Relaxed surfaces of MgInCuTe3 (I-42d)

Miller indices refer to the conventional cell with roughly a = 6.3 Å, c = 37.8 Å. A slab's termination, or an adsorbate's site, needn't be the most stable one. Unless it was free, the lattice is the bulk crystal's, which may come from another functional.

A (110) slab (12 Cu, 12 In, 12 Mg and 36 Te atoms), relaxed in r2SCAN+rVV10:
72
Lattice="8.8696 0 0 -4.4348 18.9018 0 0 0 25.7145" pbc="T T F"
Te 4.454 11.224 6.981
Te -0.252 4.83 7.126
Te 0.039 11.128 7.121
Te -0.141 17.198 7.05
Te 4.571 17.244 7.079
Te 4.507 4.741 7.219
Mg -2.291 9.876 7.855
Mg 2.352 9.863 7.898
Cu -2.219 16.08 7.941
In 2.22 16.062 7.881
Cu 6.628 3.588 7.992
In 2.037 3.684 7.986
Cu 4.451 12.328 9.296
Mg -0.057 18.776 9.332
Cu 0.054 6.004 9.382
Te -2.419 14.047 9.422
Mg 4.455 18.79 9.374
Te 6.627 1.528 9.458
In -0.013 12.6 9.492
In 4.53 6.243 9.583
Te 2.097 7.68 9.573
Te 6.903 7.73 9.559
Te 2.431 13.982 9.699
Te 2.203 1.558 9.753
Te 4.438 10.975 11.537
Te 0.121 4.647 11.595
Te 0.134 17.146 11.625
In -2.228 15.615 11.749
Cu 2.235 15.607 11.693
Te 4.302 17.179 11.671
In 6.645 3.075 11.817
Cu 2.222 3.168 11.802
Mg 2.215 9.316 11.841
Mg -2.185 9.357 11.818
Te 4.313 4.672 11.918
Te 0.022 11.044 11.86
Te 2.096 14.123 13.796
Te 2.24 1.593 13.854
In 4.427 12.526 13.898
Cu 0.004 12.619 13.913
Mg -4.403 18.808 13.896
Mg -0.003 18.767 13.873
In -0.011 6.164 13.966
Cu 4.453 6.156 14.021
Te 6.519 7.728 14.044
Te 2.351 7.695 14.09
Te -2.097 14.098 14.119
Te 6.656 1.525 14.177
Te 4.649 4.531 16.015
Te -0.015 11.009 15.962
In 2.313 15.694 16.132
Te -0.121 17.131 16.142
In 2.204 3.149 16.223
Te 4.686 17.181 16.156
Te -0.202 4.596 16.292
Mg 6.673 9.339 16.341
Te 4.41 10.979 16.256
Cu -2.164 15.455 16.332
Cu 6.669 2.877 16.419
Mg 2.16 9.325 16.383
Cu 4.411 13.038 17.722
In -0.181 13.135 17.729
Mg 4.57 0.412 17.817
Cu -0.001 6.629 17.774
In 4.437 6.611 17.834
Mg -0.073 0.425 17.86
Te 2.29 14.192 18.495
Te 2.257 1.678 18.594
Te 6.789 7.793 18.635
Te -2.47 14.281 18.588
Te 6.672 1.773 18.734
Te 2.076 7.747 18.664

A (105) slab (12 Cu, 12 In, 12 Mg and 36 Te atoms), relaxed in r2SCAN+rVV10 with the first 30 atoms held:
72
Lattice="6.2717 0 0 -3.1359 24.5585 0 0 0 28.686" pbc="T T F"
Mg 0 2.536 11.637
Te 1.671 4.752 11.568
Te 1.468 0.189 11.862
Cu 3.136 22.617 11.997
Te -1.767 20.454 12.24
Cu 3.136 18.291 12.483
Te -1.668 16.16 12.619
Mg 3.136 13.814 12.844
Te -1.465 11.597 12.912
In 3.136 9.356 13.22
Te 4.704 7.047 13.6
Cu 3.136 5.011 13.69
Te 4.601 2.878 13.827
Mg 3.136 0.533 14.05
Te 1.668 22.877 14.117
In 0 20.634 14.427
Te 1.767 18.452 14.654
In 0 16.27 14.881
Te 1.668 14.026 15.191
Mg 0 11.812 15.257
Te 1.465 9.467 15.48
Cu 0 7.334 15.617
Te 1.568 5.298 15.708
In 0 2.989 16.088
Te 1.671 0.748 16.395
Mg 3.136 23.09 16.464
Te -1.668 20.744 16.689
Cu 3.136 18.613 16.824
Te -1.767 16.45 17.067
Cu 3.136 14.287 17.31
Te -1.413 24.3 7.088
Te -1.447 20.131 7.596
Te -1.465 15.577 7.996
Cu 0.108 1.186 8.125
Cu -2.607 22.333 8.149
Te -1.379 10.974 8.453
Mg 3.536 17.959 8.559
Te 4.924 6.975 8.773
In 3.618 13.278 8.999
Te 4.644 2.353 9.36
Cu 3.634 9.057 9.462
In -0.127 24.545 9.514
Mg 3.511 4.855 9.577
Te 1.788 22.481 9.832
In -0.049 20.357 9.98
Mg -0.015 15.82 10.374
Te 1.577 18.069 10.426
Cu -0.141 11.3 10.676
Te 1.417 13.436 10.683
Te 1.579 9.335 10.887
In -0.012 7.031 11.223
Te 4.559 12.128 17.425
Te 4.725 7.523 17.685
Mg 3.111 9.75 17.729
In 3.077 5.24 18.11
Te 4.712 2.983 18.426
Cu 2.989 1.021 18.635
Te 1.423 23.459 18.629
Te 1.583 18.828 18.878
Mg -0.004 21.072 18.934
In 0.477 12.294 19.102
In -0.056 16.542 19.349
Mg 0.402 7.629 19.56
Te 1.94 14.523 19.622
Cu 0.483 3.311 19.859
Te 1.679 10.015 20.118
In -2.645 23.631 20.31
Te 1.691 5.454 20.506
Mg 3.569 18.908 20.749
Te 1.752 1.392 20.85
Te -1.467 21.325 21.298
Te -1.561 16.651 21.609

A (106) slab (20 Cu, 20 In, 20 Mg and 60 Te atoms), relaxed in r2SCAN+rVV10:
120
Lattice="6.2717 0 0 0 53.3401 0 0 0 23.5115" pbc="T T F"
Te 4.547 8.803 7.023
Te 4.742 17.622 6.968
Te 4.66 48.828 7.001
Te 4.887 0.027 7.133
Te 4.741 22.186 7.066
Te 4.75 26.802 7.123
Te 4.808 35.498 7.095
Te 4.848 40.121 7.117
Te 4.655 4.544 7.183
Te 4.738 13.302 7.151
Te 4.851 30.88 7.169
Te 4.586 44.421 7.187
Mg 3.298 11.049 7.784
Mg 3.491 24.517 7.842
Cu 3.663 46.663 7.81
Mg 3.476 51.093 7.796
Cu 3.52 6.675 7.874
In 3.609 33.136 7.949
Mg 3.579 37.843 7.874
Cu 3.647 42.21 7.888
In 3.471 2.174 7.995
In 3.374 15.481 8.011
Cu 3.553 28.885 7.959
In 3.881 19.873 8.425
Mg 5.945 8.904 9.35
Cu 5.791 17.872 9.348
Te 1.613 46.725 9.315
Mg 6.115 48.879 9.301
Te 1.49 6.786 9.363
Mg 6.204 22.299 9.431
Te 1.498 29.105 9.394
Cu 6.055 31.093 9.426
In 6.217 44.444 9.402
Cu 6.016 0.012 9.459
In 6.171 4.501 9.55
Te 1.135 11.324 9.463
Cu 5.872 13.465 9.486
Te 1.265 19.837 9.54
In 6.139 26.824 9.526
Mg 0.013 35.56 9.468
In 6.25 40.137 9.516
Te 1.335 51.283 9.501
Te 1.072 15.633 9.558
Te 1.417 33.161 9.64
Te 1.786 42.282 9.58
Te 1.348 2.069 9.746
Te 1.529 24.515 9.716
Te 1.596 37.81 9.718
Te 4.588 0.134 11.607
Mg 3.096 46.702 11.63
Cu 3.051 2.203 11.686
Mg 2.901 6.705 11.712
In 2.797 11.163 11.701
Te 4.57 17.766 11.655
Te 4.482 22.35 11.689
In 3.008 28.956 11.747
Te 4.781 31.143 11.704
Te 4.647 35.684 11.721
Cu 3.179 42.247 11.745
Te 4.482 4.382 11.823
Te 4.588 13.366 11.756
In 2.797 15.568 11.81
Mg 2.901 20.026 11.8
Cu 3.051 24.528 11.826
Cu 3.179 37.824 11.767
Te 4.516 40.036 11.756
Te 4.647 44.387 11.79
Te 4.781 48.929 11.808
In 3.008 51.115 11.764
Te 4.57 8.965 11.857
Te 4.588 26.597 11.904
Mg 3.096 33.369 11.882
Te 1.529 2.216 13.796
Te 1.348 24.662 13.765
Te 1.596 42.261 13.793
Te 1.786 37.789 13.931
Te 1.417 46.911 13.871
Te 1.265 6.894 13.972
Te 1.072 11.099 13.954
Cu 5.872 13.266 14.026
Te 1.135 15.407 14.049
In 6.171 22.23 13.962
Te 1.335 28.788 14.011
In 6.25 39.934 13.995
Mg 0.013 44.512 14.043
In 6.139 53.247 13.985
Mg 6.204 4.433 14.081
Te 1.49 19.945 14.148
Cu 6.016 26.72 14.052
In 6.217 35.628 14.109
Cu 6.055 48.978 14.085
Te 1.498 50.966 14.117
Cu 5.791 8.859 14.163
Mg 5.945 17.827 14.162
Mg 6.115 31.192 14.211
Te 1.613 33.347 14.196
In 3.881 6.858 15.087
In 3.374 11.25 15.5
In 3.471 24.558 15.517
Cu 3.52 20.056 15.638
Cu 3.647 37.861 15.624
Mg 3.579 42.228 15.638
In 3.609 46.935 15.563
Cu 3.553 51.186 15.552
Mg 3.491 2.215 15.67
Mg 3.298 15.682 15.728
Mg 3.476 28.978 15.716
Cu 3.663 33.409 15.702
Te 4.655 22.188 16.329
Te 4.586 35.65 16.324
Te 4.851 49.191 16.342
Te 4.741 4.545 16.445
Te 4.738 13.429 16.361
Te 4.887 26.704 16.379
Te 4.848 39.95 16.395
Te 4.808 44.573 16.416
Te 4.75 53.27 16.389
Te 4.742 9.11 16.543
Te 4.547 17.928 16.489
Te 4.66 31.243 16.511

A (112) slab (12 Cu, 12 In, 12 Mg and 36 Te atoms), relaxed in r2SCAN+rVV10 with the first 32 atoms held:
72
Lattice="8.8696 0 0 0 19.4151 0 0 0 27.8122" pbc="T T F"
Mg 2.217 8.695 11.488
Mg 6.652 8.695 11.488
Mg 0 18.402 11.488
Mg 4.435 18.402 11.488
Te 6.65 0.638 11.727
Te 0.002 10.345 11.727
Te 2.219 0.572 12.007
Te 4.433 10.28 12.007
Cu 0 5.057 12.912
In 4.435 5.081 12.917
In 2.217 14.789 12.917
Cu 6.652 14.765 12.912
Te 2.074 6.57 13.265
Te 6.796 6.57 13.269
Te 4.579 16.278 13.265
Te 8.726 16.277 13.269
Cu 2.217 1.611 14.381
In 6.652 1.587 14.375
In 0 11.295 14.375
Cu 4.435 11.319 14.381
Te 0.14 3.113 14.589
Te 6.512 12.821 14.589
Te 4.294 3.049 14.862
Te 2.358 12.756 14.862
Mg 2.217 7.682 15.805
Mg 6.652 7.682 15.805
Mg 0 17.389 15.805
Mg 4.435 17.389 15.805
Te 4.437 9.332 16.045
Te 2.215 19.04 16.045
Te 8.868 9.267 16.325
Te 6.654 18.974 16.325
Te 6.661 1.972 7.329
Te 2.214 1.901 7.397
In 6.67 15.569 7.608
Mg 8.799 0.449 7.886
Mg 4.511 0.458 7.862
Te 2.363 7.736 8.86
Te 6.527 7.762 8.861
Te 8.865 17.34 8.922
Te 4.505 17.365 8.918
In 0.007 6.407 9.319
Cu 2.257 16.339 9.254
Cu 4.446 6.424 9.387
Cu 6.652 2.45 9.84
In 2.244 2.648 10.075
Te 2.137 13.942 10.182
Te 4.645 4.093 10.313
Te 6.899 14.077 10.396
Te 8.673 3.96 10.6
Cu 0.032 12.639 10.703
In 4.6 12.664 10.658
In 8.81 4.162 17.22
Cu 2.151 13.962 17.167
In 6.642 13.974 17.208
Cu 4.413 3.908 17.315
Te 2.367 5.561 17.608
Te 6.448 5.611 17.648
Te 0.106 15.416 17.741
Te 4.257 15.357 17.722
Cu 6.678 1.238 18.202
In 2.383 1.278 18.25
In 4.382 10.606 18.616
Cu 0.032 10.49 18.661
Te 2.024 12.08 18.93
Te 6.796 11.942 19.13
Te 8.794 2.179 19.21
Te 4.676 2.274 19.275
Mg 2.2 7.452 19.625
Mg 6.784 7.576 19.596
Te 4.466 8.589 20.608
Te 0.092 8.782 20.615
